Relaxed crystal structures

YAlO3 (Pnma), relaxed in r2SCAN0:
{"group": "Pnma", "cell": {"a": 5.295, "b": 7.332, "c": 5.152}, "sites": [["Y", "4c", 0.0526, 0.25, 0.4882], ["Al", "4a", 0, 0, 0], ["O", "4c", 0.4789, 0.25, 0.5826], ["O", "8d", 0.2068, 0.5436, 0.7064]]}

Y8Al7SbO24 (P-1), relaxed in r2SCAN0:
{"group": "P-1", "cell": {"a": 7.543, "b": 7.547, "c": 9.092, "alpha": 113.59, "beta": 112.96, "gamma": 92.55}, "sites": [["Y", "2i", 0.1401, 0.5902, 0.744], ["Y", "2i", 0.1523, 0.0862, 0.7402], ["Y", "2i", 0.3292, 0.3901, 0.2505], ["Y", "2i", 0.3504, 0.9189, 0.2543], ["Al", "1a", 0, 0, 0], ["Al", "1c", 0, 0.5, 0], ["Al", "1d", 0.5, 0, 0], ["Al", "2i", 0.2486, 0.251, 0.4958], ["Al", "2i", 0.2541, 0.7496, 0.4991], ["Sb", "1e", 0.5, 0.5, 0], ["O", "2i", 0.0213, 0.2244, 0.5418], ["O", "2i", 0.031, 0.7309, 0.9554], ["O", "2i", 0.0966, 0.0755, 0.2504], ["O", "2i", 0.1766, 0.4766, 0.4443], ["O", "2i", 0.1872, 0.4096, 0.9301], ["O", "2i", 0.1978, 0.6563, 0.2522], ["O", "2i", 0.267, 0.0759, 0.0394], ["O", "2i", 0.3141, 0.8383, 0.7457], ["O", "2i", 0.3169, 0.0239, 0.5443], ["O", "2i", 0.3973, 0.4425, 0.722], ["O", "2i", 0.4712, 0.8023, 0.057], ["O", "2i", 0.4739, 0.2662, 0.4454]]}

Y8Al7SbO24 (P-1), no spin, relaxed in r2SCAN0:
{"group": "P-1", "cell": {"a": 7.542, "b": 7.547, "c": 9.092, "alpha": 113.59, "beta": 112.96, "gamma": 92.55}, "sites": [["Y", "2i", 0.1401, 0.5903, 0.744], ["Y", "2i", 0.1522, 0.0862, 0.7402], ["Y", "2i", 0.3292, 0.3901, 0.2505], ["Y", "2i", 0.3504, 0.9189, 0.2543], ["Al", "1a", 0, 0, 0], ["Al", "1c", 0, 0.5, 0], ["Al", "1d", 0.5, 0, 0], ["Al", "2i", 0.2486, 0.251, 0.4958], ["Al", "2i", 0.2541, 0.7496, 0.4991], ["Sb", "1e", 0.5, 0.5, 0], ["O", "2i", 0.0213, 0.2245, 0.5418], ["O", "2i", 0.031, 0.7309, 0.9554], ["O", "2i", 0.0966, 0.0755, 0.2504], ["O", "2i", 0.1766, 0.4766, 0.4443], ["O", "2i", 0.1872, 0.4096, 0.9301], ["O", "2i", 0.1978, 0.6563, 0.2522], ["O", "2i", 0.267, 0.0759, 0.0394], ["O", "2i", 0.3141, 0.8383, 0.7457], ["O", "2i", 0.3169, 0.0239, 0.5443], ["O", "2i", 0.3974, 0.4425, 0.722], ["O", "2i", 0.4713, 0.8023, 0.057], ["O", "2i", 0.4739, 0.2662, 0.4454]]}

Y8Al7VO24 (P-1), relaxed in r2SCAN0:
{"group": "P-1", "cell": {"a": 7.425, "b": 7.435, "c": 8.991, "alpha": 113.55, "beta": 113.53, "gamma": 91.87}, "sites": [["Y", "2i", 0.0888, 0.6467, 0.7485], ["Y", "2i", 0.1003, 0.1574, 0.7478], ["Y", "2i", 0.3947, 0.339, 0.2498], ["Y", "2i", 0.4088, 0.8554, 0.251], ["Al", "1a", 0, 0, 0], ["Al", "1c", 0, 0.5, 0], ["Al", "1d", 0.5, 0, 0], ["Al", "2i", 0.25, 0.2489, 0.498], ["Al", "2i", 0.2503, 0.7492, 0.5002], ["V", "1e", 0.5, 0.5, 0], ["O", "2i", 0.0224, 0.316, 0.5439], ["O", "2i", 0.0686, 0.2713, 0.043], ["O", "2i", 0.0727, 0.0942, 0.2498], ["O", "2i", 0.1579, 0.679, 0.2508], ["O", "2i", 0.2197, 0.5231, 0.9525], ["O", "2i", 0.2273, 0.0213, 0.5434], ["O", "2i", 0.2702, 0.4769, 0.453], ["O", "2i", 0.2707, 0.9747, 0.0438], ["O", "2i", 0.3439, 0.8178, 0.7492], ["O", "2i", 0.4278, 0.216, 0.9507], ["O", "2i", 0.429, 0.4036, 0.7411], ["O", "2i", 0.477, 0.1821, 0.4527]]}

Y8Al7VO24 (P-1), relaxed in r2SCAN:
{"group": "P-1", "cell": {"a": 7.452, "b": 7.496, "c": 9.034, "alpha": 113.6, "beta": 113.49, "gamma": 91.88}, "sites": [["Y", "2i", 0.0894, 0.6471, 0.7491], ["Y", "2i", 0.1012, 0.1578, 0.7485], ["Y", "2i", 0.3951, 0.3388, 0.2492], ["Y", "2i", 0.4102, 0.8561, 0.2509], ["Al", "1a", 0, 0, 0], ["Al", "1c", 0, 0.5, 0], ["Al", "1d", 0.5, 0, 0], ["Al", "2i", 0.2495, 0.2485, 0.4975], ["Al", "2i", 0.25, 0.7485, 0.4995], ["V", "1e", 0.5, 0.5, 0], ["O", "2i", 0.0234, 0.3169, 0.5455], ["O", "2i", 0.0688, 0.2718, 0.0436], ["O", "2i", 0.0709, 0.0941, 0.2498], ["O", "2i", 0.1584, 0.6792, 0.2501], ["O", "2i", 0.2211, 0.5234, 0.9529], ["O", "2i", 0.2274, 0.0213, 0.5435], ["O", "2i", 0.2699, 0.4761, 0.4523], ["O", "2i", 0.2707, 0.9749, 0.0449], ["O", "2i", 0.3432, 0.8162, 0.7484], ["O", "2i", 0.4259, 0.2125, 0.9491], ["O", "2i", 0.4293, 0.4043, 0.7426], ["O", "2i", 0.4768, 0.1824, 0.4528]]}

Y8GaAl7O24 (P-1), relaxed in r2SCAN0:
{"group": "P-1", "cell": {"a": 7.415, "b": 7.416, "c": 8.984, "alpha": 113.58, "beta": 113.58, "gamma": 91.75}, "sites": [["Y", "2i", 0.0919, 0.6452, 0.7494], ["Y", "2i", 0.1055, 0.1603, 0.7501], ["Y", "2i", 0.3988, 0.343, 0.2518], ["Y", "2i", 0.4098, 0.8538, 0.2511], ["Ga", "1a", 0, 0, 0], ["Al", "1c", 0, 0.5, 0], ["Al", "1d", 0.5, 0, 0], ["Al", "1e", 0.5, 0.5, 0], ["Al", "2i", 0.25, 0.2506, 0.5012], ["Al", "2i", 0.2497, 0.7504, 0.4998], ["O", "2i", 0.0227, 0.3171, 0.5461], ["O", "2i", 0.0706, 0.0956, 0.2558], ["O", "2i", 0.0706, 0.2798, 0.0479], ["O", "2i", 0.1558, 0.6801, 0.2504], ["O", "2i", 0.2293, 0.0225, 0.5457], ["O", "2i", 0.2288, 0.5238, 0.9563], ["O", "2i", 0.2724, 0.4785, 0.4566], ["O", "2i", 0.2782, 0.977, 0.0467], ["O", "2i", 0.343, 0.8216, 0.7493], ["O", "2i", 0.4269, 0.4056, 0.7501], ["O", "2i", 0.4327, 0.2287, 0.9568], ["O", "2i", 0.4778, 0.1845, 0.4564]]}

Y8GaAl7O24 (P-1), relaxed in r2SCAN:
{"group": "P-1", "cell": {"a": 7.457, "b": 7.457, "c": 9.038, "alpha": 113.56, "beta": 113.55, "gamma": 91.79}, "sites": [["Y", "2i", 0.0916, 0.6452, 0.7495], ["Y", "2i", 0.1056, 0.1605, 0.7501], ["Y", "2i", 0.3989, 0.3427, 0.2518], ["Y", "2i", 0.4099, 0.8537, 0.2512], ["Ga", "1a", 0, 0, 0], ["Al", "1c", 0, 0.5, 0], ["Al", "1d", 0.5, 0, 0], ["Al", "1e", 0.5, 0.5, 0], ["Al", "2i", 0.2501, 0.2507, 0.5013], ["Al", "2i", 0.2497, 0.7505, 0.4998], ["O", "2i", 0.0231, 0.3176, 0.5468], ["O", "2i", 0.0698, 0.0952, 0.256], ["O", "2i", 0.0714, 0.2804, 0.0487], ["O", "2i", 0.1561, 0.681, 0.2504], ["O", "2i", 0.2285, 0.5237, 0.9557], ["O", "2i", 0.2295, 0.0229, 0.5464], ["O", "2i", 0.2723, 0.4782, 0.456], ["O", "2i", 0.2787, 0.9771, 0.0475], ["O", "2i", 0.3425, 0.8207, 0.7494], ["O", "2i", 0.4278, 0.406, 0.7501], ["O", "2i", 0.4322, 0.2284, 0.9562], ["O", "2i", 0.4776, 0.184, 0.4558]]}

Y8InAl7O24 (P-1), relaxed in r2SCAN0:
{"group": "P-1", "cell": {"a": 7.486, "b": 7.486, "c": 9.044, "alpha": 113.57, "beta": 113.28, "gamma": 92.15}, "sites": [["Y", "2i", 0.1479, 0.5844, 0.7471], ["Y", "2i", 0.1667, 0.1078, 0.7496], ["Y", "2i", 0.3462, 0.4075, 0.2564], ["Y", "2i", 0.3581, 0.9086, 0.2539], ["In", "1a", 0, 0, 0], ["Al", "1c", 0, 0.5, 0], ["Al", "1d", 0.5, 0, 0], ["Al", "1e", 0.5, 0.5, 0], ["Al", "2i", 0.2479, 0.7502, 0.5008], ["Al", "2i", 0.2506, 0.249, 0.5024], ["O", "2i", 0.0244, 0.2316, 0.5506], ["O", "2i", 0.0255, 0.7073, 0.9469], ["O", "2i", 0.0996, 0.0633, 0.2686], ["O", "2i", 0.1825, 0.6597, 0.2527], ["O", "2i", 0.1837, 0.4766, 0.456], ["O", "2i", 0.2309, 0.4279, 0.9585], ["O", "2i", 0.2983, 0.0819, 0.0592], ["O", "2i", 0.3105, 0.8435, 0.7485], ["O", "2i", 0.3206, 0.0234, 0.5515], ["O", "2i", 0.4044, 0.4252, 0.7497], ["O", "2i", 0.4718, 0.7699, 0.0442], ["O", "2i", 0.4788, 0.274, 0.4573]]}

Y8ScAl7O24 (P-1), relaxed in r2SCAN0:
{"group": "P-1", "cell": {"a": 7.459, "b": 7.464, "c": 9.026, "alpha": 113.37, "beta": 113.6, "gamma": 91.97}, "sites": [["Y", "2i", 0.0918, 0.642, 0.7463], ["Y", "2i", 0.1063, 0.164, 0.7495], ["Y", "2i", 0.4043, 0.3459, 0.2547], ["Y", "2i", 0.4135, 0.8531, 0.2517], ["Sc", "1a", 0, 0, 0], ["Al", "1c", 0, 0.5, 0], ["Al", "1d", 0.5, 0, 0], ["Al", "1e", 0.5, 0.5, 0], ["Al", "2i", 0.2492, 0.2502, 0.502], ["Al", "2i", 0.2502, 0.7516, 0.4994], ["O", "2i", 0.0229, 0.3191, 0.5496], ["O", "2i", 0.0678, 0.099, 0.2644], ["O", "2i", 0.0762, 0.2907, 0.0534], ["O", "2i", 0.1568, 0.6862, 0.2514], ["O", "2i", 0.2295, 0.5269, 0.9557], ["O", "2i", 0.2309, 0.0237, 0.5492], ["O", "2i", 0.2732, 0.4788, 0.457], ["O", "2i", 0.2874, 0.9764, 0.0501], ["O", "2i", 0.3412, 0.8187, 0.748], ["O", "2i", 0.4259, 0.4048, 0.7498], ["O", "2i", 0.4294, 0.2303, 0.9577], ["O", "2i", 0.4769, 0.184, 0.4559]]}

Y8Al7RhO24 (P-1), relaxed in r2SCAN0:
{"group": "P-1", "cell": {"a": 7.437, "b": 7.439, "c": 8.998, "alpha": 113.48, "beta": 113.57, "gamma": 91.94}, "sites": [["Y", "2i", 0.144, 0.0884, 0.7508], ["Y", "2i", 0.1595, 0.6037, 0.75], ["Y", "2i", 0.3411, 0.8999, 0.2523], ["Y", "2i", 0.3518, 0.4118, 0.2532], ["Al", "1a", 0, 0, 0], ["Al", "1c", 0, 0.5, 0], ["Al", "1d", 0.5, 0, 0], ["Al", "2i", 0.2475, 0.249, 0.4968], ["Al", "2i", 0.2492, 0.7514, 0.5004], ["Rh", "1e", 0.5, 0.5, 0], ["O", "2i", 0.0247, 0.7296, 0.5485], ["O", "2i", 0.0262, 0.2288, 0.9574], ["O", "2i", 0.0924, 0.5719, 0.2509], ["O", "2i", 0.1769, 0.1554, 0.2494], ["O", "2i", 0.1828, 0.976, 0.4526], ["O", "2i", 0.2274, 0.9306, 0.9568], ["O", "2i", 0.2667, 0.5755, 0.0508], ["O", "2i", 0.3053, 0.335, 0.7382], ["O", "2i", 0.3164, 0.5219, 0.543], ["O", "2i", 0.4047, 0.9325, 0.7497], ["O", "2i", 0.4757, 0.2649, 0.0531], ["O", "2i", 0.4788, 0.7722, 0.4564]]}

Y8Al7CrO24 (P-1), relaxed in r2SCAN0:
{"group": "P-1", "cell": {"a": 7.415, "b": 7.418, "c": 8.986, "alpha": 113.58, "beta": 113.58, "gamma": 91.76}, "sites": [["Y", "2i", 0.0904, 0.6463, 0.749], ["Y", "2i", 0.1012, 0.1572, 0.7482], ["Y", "2i", 0.3946, 0.34, 0.2498], ["Y", "2i", 0.4082, 0.8549, 0.2507], ["Al", "1a", 0, 0, 0], ["Al", "1c", 0, 0.5, 0], ["Al", "1d", 0.5, 0, 0], ["Al", "2i", 0.2498, 0.2492, 0.4984], ["Al", "2i", 0.2503, 0.7494, 0.5002], ["Cr", "1e", 0.5, 0.5, 0], ["O", "2i", 0.0222, 0.3156, 0.5437], ["O", "2i", 0.0674, 0.2714, 0.0431], ["O", "2i", 0.0729, 0.0943, 0.2498], ["O", "2i", 0.1572, 0.6783, 0.2506], ["O", "2i", 0.2215, 0.523, 0.953], ["O", "2i", 0.2275, 0.0213, 0.5433], ["O", "2i", 0.2706, 0.4773, 0.454], ["O", "2i", 0.2711, 0.9758, 0.0436], ["O", "2i", 0.3442, 0.8196, 0.7496], ["O", "2i", 0.429, 0.2194, 0.9519], ["O", "2i", 0.4293, 0.4039, 0.7433], ["O", "2i", 0.4772, 0.1828, 0.4536]]}

Y8MnAl7O24 (P-1), relaxed in r2SCAN0:
{"group": "P-1", "cell": {"a": 7.402, "b": 7.491, "c": 8.961, "alpha": 113.6, "beta": 113.47, "gamma": 92.14}, "sites": [["Y", "2i", 0.1483, 0.5883, 0.7488], ["Y", "2i", 0.1616, 0.1054, 0.7495], ["Y", "2i", 0.3391, 0.4005, 0.2508], ["Y", "2i", 0.3532, 0.9075, 0.2499], ["Mn", "1a", 0, 0, 0], ["Al", "1c", 0, 0.5, 0], ["Al", "1d", 0.5, 0, 0], ["Al", "1e", 0.5, 0.5, 0], ["Al", "2i", 0.2513, 0.2505, 0.501], ["Al", "2i", 0.2506, 0.751, 0.5011], ["O", "2i", 0.0224, 0.2281, 0.5445], ["O", "2i", 0.0259, 0.7096, 0.9502], ["O", "2i", 0.0944, 0.069, 0.2535], ["O", "2i", 0.1813, 0.6603, 0.2532], ["O", "2i", 0.1841, 0.4779, 0.4563], ["O", "2i", 0.2309, 0.4285, 0.9571], ["O", "2i", 0.2763, 0.0709, 0.0471], ["O", "2i", 0.3176, 0.0234, 0.546], ["O", "2i", 0.3202, 0.8458, 0.7506], ["O", "2i", 0.4063, 0.4264, 0.7498], ["O", "2i", 0.4746, 0.7718, 0.0428], ["O", "2i", 0.477, 0.272, 0.4543]]}

Y8NiAl7O24 (P-1), relaxed in r2SCAN0:
{"group": "P-1", "cell": {"a": 7.381, "b": 7.462, "c": 8.94, "alpha": 113.52, "beta": 113.61, "gamma": 92.02}, "sites": [["Y", "2i", 0.1477, 0.5909, 0.7494], ["Y", "2i", 0.1596, 0.1056, 0.7501], ["Y", "2i", 0.337, 0.3975, 0.2492], ["Y", "2i", 0.3506, 0.908, 0.2478], ["Ni", "1a", 0, 0, 0], ["Al", "1c", 0, 0.5, 0], ["Al", "1d", 0.5, 0, 0], ["Al", "1e", 0.5, 0.5, 0], ["Al", "2i", 0.2511, 0.7515, 0.501], ["Al", "2i", 0.2524, 0.252, 0.5018], ["O", "2i", 0.0219, 0.2275, 0.5425], ["O", "2i", 0.0256, 0.715, 0.9521], ["O", "2i", 0.0919, 0.0697, 0.2489], ["O", "2i", 0.1792, 0.6593, 0.2523], ["O", "2i", 0.1845, 0.4785, 0.4567], ["O", "2i", 0.2299, 0.4308, 0.9566], ["O", "2i", 0.2718, 0.0697, 0.0457], ["O", "2i", 0.3163, 0.0235, 0.544], ["O", "2i", 0.3233, 0.8466, 0.7512], ["O", "2i", 0.4068, 0.4275, 0.7503], ["O", "2i", 0.4764, 0.7724, 0.0426], ["O", "2i", 0.4769, 0.2716, 0.4542]]}
